Relaxed structures: amorphous B66Zn19Ba15 oxide

A learned potential made each cell by melting and quenching, and DFT then relaxed it at 0 K.

A cell of the glass, with its volume free (B28Ba6O56Zn8), relaxed in r2SCAN+rVV10:
98
Lattice="10.7174 0 0 0 10.7174 0 0 0 10.7174" pbc="T T T"
B 5.382 8.414 0.314
O 3.987 8.301 0.392
O 6.003 9.634 0.529
O 1.679 1.832 0.647
Ba 6.772 2.911 0.639
O 4.742 0.954 0.676
O 0.014 8.728 0.706
O 5.285 5.444 0.755
B 3.988 5.108 0.94
O 10.042 1.489 1.174
B 5.462 10.71 1.254
O 10.45 5.377 1.428
B 0.697 1.442 1.461
Zn 3.158 1.218 1.775
Zn 0.443 7.194 1.769
O 3.582 4.376 2.014
O 8.233 4.698 2.145
B 9.282 5.543 2.085
Ba 8.592 9.983 2.357
O 5.81 0.026 2.605
O 1.072 0.907 2.684
O 9.216 6.85 2.732
B 4.319 3.475 2.755
O 1.957 7.052 2.83
O 5.668 3.498 2.911
O 5.207 8.473 2.914
O 3.642 2.398 3.235
O 3.57 10.319 3.286
B 5.012 9.817 3.423
Zn 6.927 5.102 3.454
B 4.892 7.409 3.716
B 2.47 7.763 3.788
O 7.925 1.314 4.042
O 5.685 6.387 4.004
B 8.983 7.316 4.038
B 0.802 1.228 4.075
B 2.493 10.157 4.113
O 9.278 8.572 4.318
O 1.884 8.956 4.317
O 10.19 0.799 4.438
B 9.143 1.729 4.412
Zn 6.304 2.266 4.377
O 1.044 2.644 4.435
O 3.667 7.43 4.436
O 9.448 3.068 4.657
O 1.93 0.526 4.809
B 0.025 3.523 4.751
O 5.372 9.806 4.837
O 8.391 6.413 4.915
Zn 3.041 2.309 5.008
O 0.297 4.807 5.107
O 6.716 4.058 5.167
O 5.143 1.316 5.717
B 5.198 10.68 5.831
O 3.752 3.573 6.239
B 7.485 4.109 6.261
B 8.186 6.545 6.283
Ba 10.693 9.299 6.277
Ba 4.753 5.899 6.415
B 0.246 5.198 6.464
O 0.114 6.511 6.752
O 7.776 5.33 6.878
O 7.699 2.951 6.964
O 8.296 7.634 7.069
O 5.071 10.136 7.144
Zn 4.759 2.327 7.447
Zn 2.205 3.745 7.366
O 0.374 4.174 7.386
O 2.702 10.403 7.509
O 0.747 0.947 7.578
O 9.168 0.377 7.667
B 2.096 0.909 7.816
B 3.927 9.923 7.883
B 10.221 0.915 8.243
O 2.85 1.977 8.164
B 7.394 2.923 8.305
O 2.709 5.392 8.317
Zn 9.831 6.979 8.33
O 6.197 2.425 8.71
Ba 7.474 9.592 8.804
O 10.417 8.682 9.042
O 4.096 9.167 8.992
O 8.304 3.532 9.193
O 4.772 6.117 9.186
B 3.503 5.623 9.362
B 8.149 4.95 9.455
O 10.304 1.402 9.555
O 9.241 5.7 9.56
O 6.864 5.243 9.769
O 1.915 8.731 9.914
B 3.246 8.738 10.04
Ba 0.574 4.019 10.115
B 5.807 6.095 10.248
B 0.501 8.714 10.153
O 8.242 0.657 10.641
B 9.477 1.148 10.63
O 6.225 7.461 10.558
O 3.046 5.305 10.655

A cell of the glass, with its volume free (B28Ba7O57Zn8), relaxed in r2SCAN+rVV10:
100
Lattice="10.6371 0 0 0 10.6371 0 0 0 10.6371" pbc="T T T"
B 3.303 0.938 0.297
O 7.493 3.645 0.365
O 8.168 5.895 0.472
O 5.194 5.967 0.517
O 5.247 10.367 0.513
Zn 3.102 8.796 0.732
B 4.01 5.219 0.865
O 6.552 1.686 1.044
B 5.434 7.21 1.118
O 6.749 7.707 1.12
B 10.264 8.043 1.102
Ba 10.585 4.795 1.155
O 0.373 9.164 1.338
B 5.937 0.527 1.416
B 7.832 6.843 1.55
O 3.383 1.177 1.676
O 9.658 2.15 1.767
O 9.088 7.725 1.775
O 4.46 7.879 1.757
O 3.749 4.911 2.129
B 9.809 0.92 2.349
Zn 7.931 2.723 2.392
O 0.534 0.558 2.545
O 2.43 9.759 2.49
O 8.807 0.084 2.618
B 0.93 9.768 2.553
O 5.928 0.112 2.718
B 2.998 0.372 2.713
O 7.392 6.203 2.771
O 1.111 6.887 2.995
O 1.051 3.897 3.248
O 8.812 4.379 3.441
Zn 2.269 5.373 3.356
Zn 9.077 9.078 3.467
Zn 1.391 2.125 3.637
B 7.85 5.316 3.712
B 6.655 0.685 3.807
O 0.48 9.063 3.75
O 3.02 0.997 3.923
O 6.935 2.004 3.866
B 1.188 7.829 3.948
Ba 4.879 3.636 4.131
Ba 5.628 8.092 4.176
O 8.294 7.901 4.63
Zn 10.3 4.036 4.707
O 3.384 5.836 4.849
O 6.848 10.373 4.769
O 7.072 5.273 4.853
O 1.948 7.798 5.106
O 0.257 2.008 5.266
B 3.159 1.264 5.472
B 3.067 7.001 5.478
O 3.096 2.669 5.574
O 4.431 0.634 5.817
O 0.65 4.969 6.002
B 8.244 7.992 5.983
O 2.035 0.605 6.132
B 6.97 4.657 6.143
O 8.69 0.194 6.206
B 0.772 1.152 6.158
B 7.305 10.32 6.152
O 3.915 7.543 6.394
Zn 2.065 3.892 6.556
O 5.754 4.375 6.555
O 7.316 8.892 6.582
O 8.157 4.467 6.846
O 8.919 7.176 6.808
B 5.178 0.832 6.952
O 6.469 0.459 7.069
Zn 10.528 6.136 7.242
B 9.42 0.283 7.304
O 0.085 0.731 7.322
Ba 2.8 9.341 7.847
O 4.463 1.26 8.073
B 8.409 4.77 8.168
O 2.735 4.152 8.295
Ba 4.693 5.893 8.35
O 0.615 7.605 8.354
O 9.002 10.505 8.582
O 9.616 4.996 8.675
O 7.289 5.049 9.051
Ba 8.29 7.807 9.105
B 4.767 1.954 9.219
B 7.903 0.372 9.3
O 5.937 2.599 9.428
O 5.056 8.723 9.418
B 2.401 4.076 9.614
B 1.012 7.53 9.646
O 7.031 10.044 9.674
O 8.045 1.63 9.769
O 2.281 7.68 10.041
B 5.721 9.673 10.039
Ba 0.268 1.25 10.121
O 3.835 1.982 10.219
O 1.352 3.445 10.164
B 6.937 2.38 10.416
O 3.282 4.884 10.394
B 7.584 4.872 10.412
O 2.603 10.553 10.395
O 10.576 7.313 10.607

A cell of the glass, with its volume free (B28Ba6O56Zn8), relaxed in r2SCAN+rVV10:
98
Lattice="10.5724 0 0 0 10.5724 0 0 0 10.5724" pbc="T T T"
Zn 5.313 1.544 0.095
O 3.907 4.789 0.084
O 3.806 0.215 0.213
O 6.917 7.71 0.364
B 8.178 2.014 0.529
B 8.151 8.337 0.521
B 4.278 9.546 0.476
B 5.08 4.063 0.625
Zn 1.851 0.332 0.762
O 7.087 1.321 0.836
O 1.584 8.92 0.958
O 5.408 9.354 1.22
O 9.306 1.851 1.322
O 5.952 5.05 1.31
B 5.928 8.077 1.265
O 4.706 2.922 1.436
O 0.021 3.866 1.36
Zn 10.548 7.893 1.388
O 8.177 9.339 1.495
O 0.575 6.125 1.746
B 9.958 2.832 2.051
B 0.764 4.847 2.057
B 5.307 5.819 2.243
O 5.411 7.228 2.185
O 1.971 1.456 2.309
Zn 3.171 3.158 2.558
B 8.662 9.326 2.766
O 1.693 4.438 3.021
O 9.429 8.239 3.126
Ba 6.848 2.483 3.176
O 4.458 5.333 3.152
Ba 2.561 7.261 3.223
B 1.514 0.876 3.445
O 9.819 2.818 3.385
O 1.083 10.159 3.552
O 8.326 10.38 3.582
O 5.197 0.821 4.353
O 4.14 2.941 4.407
Zn 0.668 3.488 4.464
O 9.722 6.233 4.464
B 9.769 7.725 4.546
O 1.549 1.658 4.599
B 8.868 0.283 4.759
B 4.264 1.662 4.905
O 0.47 8.276 4.916
B 0.681 9.706 4.922
Zn 4.42 4.791 5.023
O 4.224 8.138 4.981
Zn 5.259 9.666 5.075
O 8.185 4.462 5.164
O 8.095 1.308 5.298
B 8.952 5.588 5.376
O 10.002 10.483 5.35
O 8.67 8.172 5.456
O 3.156 6.152 5.691
B 1.992 1.01 5.834
O 3.463 1.176 5.929
B 6.998 4.262 5.928
O 1.678 10.155 5.897
O 6.021 5.161 6.033
B 3.794 7.387 6.059
O 0.875 3.943 6.33
B 7.63 1.87 6.449
O 6.812 2.953 6.352
B 8.358 7.421 6.538
O 8.784 6.127 6.652
O 6.215 9.699 6.732
O 1.355 1.644 7.001
Zn 1.953 5.509 7.074
B 0.955 2.927 7.243
O 3.898 7.73 7.346
O 7.618 7.905 7.591
B 7.034 9.159 7.63
O 7.924 1.306 7.666
O 0.797 6.876 7.829
Ba 3.695 10.217 8.005
Ba 10.214 10.203 8.06
B 6.927 0.655 8.445
O 3.038 4.657 8.444
O 0.585 3.167 8.564
O 5.747 1.109 8.777
O 7.499 4.793 8.828
Ba 5.338 6.144 8.756
B 1.434 7.488 8.82
O 7.391 9.911 8.754
O 1.671 8.864 9.038
B 1.296 2.429 9.553
B 7.168 3.794 9.632
Ba 9.83 5.372 9.57
B 3.062 4.214 9.71
O 0.984 1.153 9.818
O 5.853 3.551 10.028
O 1.839 6.936 10.032
O 8.234 3.03 10.153
O 2.332 3.096 10.169
B 2.233 8.31 10.406
O 9.272 7.927 10.478
O 3.69 8.423 10.488

A cell of the glass, with its volume free (B28Ba6O56Zn8), relaxed in r2SCAN+rVV10:
98
Lattice="10.7331 0 0 0 10.7331 0 0 0 10.7331" pbc="T T T"
B 8.265 4.331 0.141
B 1.073 10.667 0.148
Zn 1.277 8.275 0.192
O 7.042 4.756 0.389
O 9.592 1.37 0.488
B 8.617 0.454 0.597
O 9.407 5.044 0.626
O 0.112 6.847 0.718
O 4.963 7.579 0.823
B 4.341 10.573 0.827
O 2.61 4.211 1.075
O 4.444 2.669 1.324
B 3.806 7.409 1.259
O 1.364 9.963 1.276
Ba 7.355 7.122 1.565
B 3.377 3.266 1.799
O 2.637 7.307 1.76
O 8.359 10.494 1.757
O 4.186 10.363 2.055
O 8.151 1.855 2.805
B 8.063 0.482 2.881
Ba 0.85 5.343 2.864
O 2.927 3.071 3.115
O 0.681 2.374 3.327
B 8.245 3.04 3.457
Ba 5.179 1.484 3.647
O 7.039 3.704 3.593
B 2.006 2.159 3.656
O 6.414 8.432 3.708
Ba 2.134 9.397 3.682
O 8.854 8.803 3.779
O 9.414 3.585 3.9
O 7.429 10.677 3.936
O 5.699 5.576 4.019
O 8.9 6.457 3.956
B 9.586 7.716 4.07
O 4.278 7.442 4.305
B 5.163 8.558 4.274
B 7.527 9.228 4.308
B 10.53 2.783 4.404
B 6.699 4.754 4.429
O 0.163 7.705 4.433
O 2.461 1.197 4.497
B 4.581 6.129 4.618
O 4.684 9.702 4.808
O 9.992 1.704 5.215
B 8.759 5.789 5.182
O 0.673 3.729 5.258
O 7.579 5.104 5.436
O 3.749 5.406 5.404
O 5.169 3.477 5.733
O 7.448 9.127 5.716
B 1.509 3.1 6.137
O 9.69 5.816 6.135
B 0.027 1.143 6.194
B 4.039 4.255 6.242
Zn 3.238 1.171 6.421
O 5.23 1.224 6.39
O 2.829 3.318 6.352
Zn 0.117 7.276 6.471
Zn 5.82 10.025 6.477
B 5.79 2.494 6.569
O 10.618 10.593 6.584
Zn 8.932 9.672 6.728
O 0.976 1.978 6.816
O 6.783 2.765 7.401
O 1.514 8.145 7.375
Ba 9.13 3.711 7.454
O 4.332 4.59 7.663
O 2.795 0.064 7.814
O 9.489 8.066 7.763
O 5.303 8.867 7.926
O 2.58 6.162 7.982
O 7.684 10.472 8.005
Zn 1.083 10.027 8.063
B 2.256 7.471 8.307
B 3.535 5.324 8.464
O 9.218 1.379 8.825
B 9.163 7.445 8.921
Zn 6.844 8.786 8.875
Zn 3.853 9.631 8.86
B 8.231 0.46 8.989
O 9.876 6.272 9.313
O 2.653 8.082 9.472
O 2.38 3.198 9.664
O 0.089 2.848 9.753
Ba 5.69 2.828 9.802
O 8.148 7.822 9.764
O 3.652 5.148 9.863
O 0.452 9.968 9.864
B 9.572 2.183 10.03
B 1.319 2.351 10.036
O 8.476 3.198 10.097
O 4.588 0.048 10.337
O 7.747 0.195 10.283
B 2.855 4.208 10.437
O 1.612 1.214 10.696
B 10.07 6.064 10.685

A cell of the glass, with its volume free (B28Ba7O57Zn8), relaxed in r2SCAN+rVV10:
100
Lattice="10.8101 0 0 0 10.8101 0 0 0 10.8101" pbc="T T T"
O 10.177 3.91 0.268
B 0.04 5.14 0.263
O 10.215 0.626 0.611
O 3.984 2.344 0.559
B 5.357 2.831 0.626
B 9.06 6.568 0.623
O 9.051 8.115 0.74
O 5.984 8.766 0.684
O 10.458 6.142 1.096
B 8.99 0.942 1.183
O 8.667 2.318 1.167
O 8.057 5.807 1.19
O 2.131 3.548 1.319
B 9.521 3.387 1.388
O 2.829 6.917 1.476
B 3.082 2.658 1.604
O 5.733 3.597 1.646
Zn 7.608 9.121 1.626
Ba 5.405 6.187 1.694
O 8.164 0.13 1.856
O 1.767 9.029 1.973
B 2.463 7.846 2.391
O 9.66 3.848 2.642
B 2.112 10.163 2.601
O 3.443 10.537 2.75
O 3.24 2.107 2.849
Zn 9.015 5.611 2.876
O 7.067 7.859 3.071
O 1.234 0.228 3.214
B 3.829 0.946 3.347
Ba 6.921 2.168 3.436
O 2.732 7.759 3.716
Ba 1.175 3.653 3.864
B 0.163 0.215 4.04
B 8.076 7.872 3.97
O 9.054 6.958 4.153
O 10.213 9.878 4.247
O 4.707 0.977 4.337
Ba 4.947 9.03 4.625
O 10.697 1.372 4.693
O 3.408 4.607 4.713
O 8.034 9.037 4.797
B 8.937 10.065 4.784
O 8.845 2.777 5.117
O 5.018 6.401 5.115
O 8.523 0.467 5.197
B 3.809 5.749 5.287
O 6.949 4.147 5.363
Ba 0.717 7.507 5.397
B 9.482 1.547 5.536
B 8.171 3.774 5.774
O 0.068 4.967 5.827
O 2.998 6.262 6.364
Zn 6.185 5.577 6.458
Ba 3.869 2.902 6.716
O 3.392 8.575 6.787
O 9.856 1.543 6.927
O 8.771 4.376 6.869
B 10.155 4.662 6.89
O 9.534 8.688 6.939
O 6.173 10.073 6.856
B 3.595 7.26 7.134
Zn 7.631 8.848 7.091
B 6.648 0.44 7.383
O 7.11 6.967 7.521
O 5.887 1.542 7.574
O 7.965 0.413 7.9
B 9.162 1.07 7.986
O 5.194 4.698 7.983
B 10.162 8.566 8.093
O 10.577 4.68 8.214
O 4.332 6.985 8.247
O 0.639 8.009 8.155
Zn 4.043 9.591 8.264
O 1.274 10.242 8.35
O 3.197 0.79 8.61
O 1.981 3.755 8.562
B 1.517 8.931 8.725
B 6.697 7.188 8.811
B 0.95 4.539 8.859
B 4.836 5.719 8.918
B 1.918 0.51 8.974
O 9.642 1.324 9.262
O 6.852 8.491 9.264
O 9.625 8.978 9.318
Zn 5.043 1.195 9.375
Ba 7.794 4.115 9.419
O 2.52 8.602 9.539
O 6.125 6.229 9.61
O 5.189 10.105 9.685
O 1.168 1.166 9.923
O 9.102 6.662 9.922
O 3.94 5.421 10.033
O 1.01 5.317 10.099
B 10.622 1.023 10.171
B 9.242 8.019 10.176
B 5.99 9.131 10.21
Zn 2.86 3.855 10.296
O 6.082 2.418 10.375
Zn 2.691 6.917 10.402

A cell of the glass, with its volume free (B28Ba6O56Zn8), relaxed in r2SCAN+rVV10:
98
Lattice="10.4911 0 0 0 10.4911 0 0 0 10.4911" pbc="T T T"
B 9.574 9.648 0.052
O 9.415 0.495 0.164
O 1.939 0.306 0.285
O 6.413 1.667 0.293
B 7.901 7.614 0.392
B 3.237 4.036 0.759
Zn 0.455 1.43 0.93
B 10.301 5.503 0.954
O 2.986 2.808 1.224
O 4.856 8.49 1.217
O 2.718 5.21 1.293
O 6.27 4.753 1.417
B 5.82 1.51 1.519
O 9.127 5.044 1.504
O 0.649 6.326 1.705
O 7.541 7.509 1.703
O 5.126 0.321 1.821
Zn 5.798 6.711 2.01
B 5.212 9.438 2.113
B 1.814 5.723 2.157
O 5.791 2.485 2.448
B 6.489 3.84 2.507
B 9.013 4.205 2.646
O 0.612 1.429 2.781
O 7.905 3.482 2.822
O 5.589 9.024 3.344
O 10.062 4.321 3.487
O 1.944 5.672 3.532
O 4.58 6.347 3.535
O 9.172 0.295 3.66
B 10.108 1.335 3.681
Ba 3.257 1.516 3.657
Ba 9.197 7.193 3.669
O 5.997 4.427 3.78
B 4.788 5.055 3.852
O 3.703 4.217 4.237
B 2.355 4.476 4.157
O 2.772 9.042 4.415
B 6.217 9.731 4.355
O 7.554 9.343 4.512
O 1.524 3.535 4.602
O 9.953 2.24 4.696
B 0.03 3.552 4.665
Zn 2.969 7.149 4.765
O 0.374 8.9 4.789
B 1.597 9.602 4.806
B 8.501 10.346 4.781
O 5.617 0.175 5.091
O 1.606 0.323 5.443
Ba 6.746 2.546 5.732
O 10.094 4.232 5.856
O 1.086 6.968 5.918
O 8.644 0.285 6.043
O 8.352 6.885 5.989
B 0.482 8.146 6.051
O 3.585 6.388 6.438
O 3.969 2.135 6.515
Zn 0.03 0.364 6.594
O 5.235 4.655 6.565
B 3.939 5.112 6.671
B 8.475 5.841 6.782
O 7.543 4.815 6.984
Ba 3.774 10.133 6.959
B 10.223 4.521 7.139
O 2.988 4.232 7.222
O 0.133 8.822 7.179
B 3.135 2.841 7.261
B 6.249 5.193 7.45
O 9.622 5.665 7.604
O 6.148 6.62 7.607
Ba 7.875 8.778 7.727
O 10.44 1.436 8.147
O 2.293 2.164 8.237
O 0.391 3.836 8.152
Ba 1.622 6.681 8.444
B 5.287 7.166 8.488
O 6.968 1.01 8.573
B 0.879 2.391 8.558
O 5.233 8.508 8.556
O 5.972 4.532 8.838
Zn 8.691 1.657 9.222
O 4.477 6.332 9.312
O 4.719 0.68 9.41
O 2.495 8.983 9.378
B 4.834 4.992 9.45
B 6.038 1.109 9.554
B 10.248 3.873 9.636
O 8.89 3.55 9.683
O 7.741 6.696 9.917
O 0.681 2.773 10.002
Zn 3.196 1.676 10.117
O 4.008 4.119 10.098
Zn 4.298 9.247 10.068
O 0.186 5.132 10.214
B 1.587 9.631 10.162
Zn 7.503 4.799 10.339
O 0.329 9.036 10.369
O 8.459 8.859 10.463
